Relaxed crystal structures

NaTaO3 (C2/m), relaxed in r2SCAN+U:
{"group": "C2/m", "cell": {"a": 9.501, "b": 8.345, "c": 7.011, "beta": 93.81}, "sites": [["Na", "4g", 0, 0.283, 0], ["Na", "4i", 0.3301, 0, 0.2943], ["Ta", "4h", 0, 0.1922, 0.5], ["Ta", "4i", 0.253, 0, 0.7365], ["O", "4i", 0.1268, 0, 0.4443], ["O", "4i", 0.3364, 0, 0.9758], ["O", "8j", 0.1138, 0.1733, 0.7505], ["O", "8j", 0.1185, 0.3429, 0.3847]]}
